Relaxed structures: P63/mmc Ru(10-10) on I4/mmm Ba4As2O(001)

7 cells of Ru(10-10) on 3 of Ba4As2O(001), with [1-21-3] along [010]; the film is strained by +1.7% and −3.5% in the plane and +0.8% along its normal. The learned potential PET-MAD placed the film on the substrate, for up to three pairs of terminations. DFT then relaxed up to 6 Å on each side of the interface, with the rest of the substrate held and the rest of the film rigid, and the same atoms of each slab alone.

The interface (As18Ba36O9Ru70), relaxed in r2SCAN+rVV10:
133
Lattice="5.1361 0 0 0 15.4082 0 0 0 50.4" pbc="T T F"
Ba 0.001 0.014 7.532
Ba 0.001 5.15 7.532
Ba 0.001 10.286 7.532
As 2.565 2.566 8.265
As 2.565 7.702 8.265
As 2.565 12.838 8.265
O 0.003 0.004 10.096
O 0.003 5.14 10.096
O 0.003 10.276 10.096
Ba 2.565 0.003 10.508
Ba 5.133 2.574 10.512
Ba 2.565 5.139 10.508
Ba 5.133 7.71 10.512
Ba 2.565 10.275 10.508
Ba 5.133 12.846 10.512
As 2.568 2.568 13.002
As 2.568 7.704 13.002
As 2.568 12.84 13.002
Ba 0 0 13.68
Ba 0 5.136 13.68
Ba 0 10.272 13.68
Ba 2.568 2.568 16.262
Ba 2.568 7.704 16.262
Ba 2.568 12.84 16.262
As 0 0 16.941
As 0 5.136 16.941
As 0 10.272 16.941
Ba 2.568 0 19.282
Ba 0 2.568 19.282
O 2.568 2.568 19.282
Ba 2.568 5.136 19.282
Ba 0 7.704 19.282
O 2.568 7.704 19.282
Ba 2.568 10.272 19.282
Ba 0 12.84 19.282
O 2.568 12.84 19.282
As 0 0 21.623
As 0 5.136 21.623
As 0 10.272 21.623
Ba 2.568 2.568 22.301
Ba 2.568 7.704 22.301
Ba 2.568 12.84 22.301
Ba 0 0 24.883
Ba 0 5.136 24.883
Ba 0 10.272 24.883
As 2.568 2.568 25.562
As 2.568 7.704 25.562
As 2.568 12.84 25.562
O 5.134 10.283 27.553
Ba 2.571 0.067 27.658
O 5.12 5.023 27.71
Ba 0.011 7.662 27.705
O 0.008 0.072 27.818
Ba 2.551 5.09 27.813
Ba 5.09 12.836 27.814
Ba 2.562 10.253 27.914
Ba 5.075 2.581 28.586
As 2.655 7.755 30.158
Ba 5.106 10.079 30.527
As 2.66 12.625 30.562
Ba 5.111 5.653 30.654
Ba 0.303 14.818 30.696
As 2.488 3.189 31.038
Ru 0.681 2.966 32.75
Ru 2.171 5.188 32.823
Ru 3.528 7.451 32.759
Ru 1.496 11.79 32.81
Ru 2.87 13.999 32.805
Ru 4.33 0.798 32.893
Ru 5.085 9.569 33.003
Ru 3.243 2.987 33.529
Ru 1.782 0.757 33.597
Ru 4.714 5.181 33.643
Ru 1.037 7.335 33.585
Ru 2.503 9.597 33.621
Ru 4.021 11.815 33.602
Ru 0.316 13.971 33.648
Ru 5.082 1.889 35.129
Ru 1.435 4.083 35.093
Ru 2.879 6.29 35.117
Ru 2.164 12.891 35.107
Ru 3.618 15.101 35.136
Ru 4.335 8.487 35.151
Ru 0.698 10.699 35.171
Ru 2.516 1.892 35.896
Ru 3.988 4.092 35.899
Ru 0.315 6.286 35.9
Ru 1.787 8.485 35.91
Ru 3.254 10.7 35.902
Ru 4.721 12.897 35.917
Ru 1.056 15.099 35.9
Ru 4.357 0.791 37.48
Ru 0.688 2.988 37.475
Ru 2.154 5.186 37.465
Ru 3.617 7.388 37.495
Ru 5.086 9.591 37.489
Ru 1.428 11.794 37.493
Ru 2.884 13.994 37.481
Ru 1.786 0.787 38.261
Ru 3.253 2.989 38.261
Ru 4.721 5.19 38.261
Ru 1.052 7.391 38.261
Ru 2.519 9.592 38.261
Ru 3.987 11.793 38.261
Ru 0.318 13.995 38.261
Ru 5.087 1.887 39.837
Ru 1.418 4.088 39.837
Ru 2.886 6.289 39.837
Ru 4.353 8.49 39.837
Ru 0.684 10.691 39.837
Ru 2.152 12.893 39.837
Ru 3.619 15.094 39.837
Ru 2.522 1.886 40.625
Ru 3.99 4.087 40.625
Ru 0.321 6.288 40.625
Ru 1.789 8.49 40.625
Ru 3.256 10.691 40.625
Ru 4.724 12.892 40.625
Ru 1.055 15.093 40.625
Ru 4.356 0.787 42.146
Ru 0.688 2.988 42.146
Ru 2.155 5.189 42.146
Ru 3.623 7.39 42.146
Ru 5.09 9.592 42.146
Ru 1.421 11.793 42.146
Ru 2.889 13.994 42.146
Ru 1.786 0.788 42.834
Ru 3.253 2.99 42.834
Ru 4.721 5.191 42.834
Ru 1.052 7.392 42.834
Ru 2.52 9.593 42.834
Ru 3.987 11.794 42.834
Ru 0.318 13.996 42.834

The strained slab of P63/mmc Ru(10-10) alone (Ru70), relaxed in r2SCAN+rVV10:
70
Lattice="5.1361 0 0 0 15.4082 0 0 0 23.04" pbc="T T F"
Ru 4.355 0.776 6.535
Ru 0.687 2.977 6.535
Ru 2.154 5.178 6.535
Ru 3.621 7.379 6.535
Ru 5.09 9.58 6.535
Ru 1.42 11.782 6.535
Ru 2.889 13.983 6.535
Ru 1.788 0.775 7.237
Ru 3.256 2.977 7.237
Ru 4.723 5.178 7.237
Ru 1.055 7.379 7.237
Ru 2.522 9.581 7.237
Ru 3.989 11.781 7.237
Ru 0.321 13.983 7.237
Ru 5.09 1.876 8.773
Ru 1.422 4.078 8.773
Ru 2.889 6.279 8.773
Ru 4.357 8.48 8.773
Ru 0.688 10.681 8.773
Ru 2.155 12.882 8.773
Ru 3.623 15.084 8.773
Ru 2.521 1.876 9.56
Ru 3.989 4.078 9.56
Ru 0.32 6.279 9.56
Ru 1.788 8.48 9.56
Ru 3.255 10.681 9.56
Ru 4.723 12.882 9.56
Ru 1.054 15.084 9.56
Ru 4.356 0.775 11.129
Ru 0.687 2.977 11.129
Ru 2.155 5.178 11.129
Ru 3.622 7.379 11.129
Ru 5.09 9.58 11.129
Ru 1.421 11.781 11.129
Ru 2.888 13.982 11.129
Ru 1.788 0.776 11.91
Ru 3.255 2.977 11.91
Ru 4.722 5.178 11.91
Ru 1.054 7.379 11.91
Ru 2.521 9.581 11.91
Ru 3.989 11.782 11.91
Ru 0.32 13.983 11.91
Ru 5.089 1.875 13.485
Ru 1.42 4.076 13.485
Ru 2.887 6.277 13.485
Ru 4.355 8.478 13.485
Ru 0.686 10.68 13.485
Ru 2.154 12.881 13.485
Ru 3.621 15.082 13.485
Ru 2.524 1.875 14.273
Ru 3.992 4.076 14.273
Ru 0.323 6.277 14.273
Ru 1.79 8.478 14.273
Ru 3.258 10.679 14.273
Ru 4.725 12.88 14.273
Ru 1.057 15.082 14.273
Ru 4.358 0.775 15.794
Ru 0.689 2.976 15.794
Ru 2.157 5.178 15.794
Ru 3.624 7.379 15.794
Ru 5.092 9.58 15.794
Ru 1.423 11.781 15.794
Ru 2.89 13.982 15.794
Ru 1.788 0.777 16.482
Ru 3.255 2.978 16.482
Ru 4.723 5.179 16.482
Ru 1.054 7.38 16.482
Ru 2.521 9.582 16.482
Ru 3.989 11.783 16.482
Ru 0.32 13.984 16.482
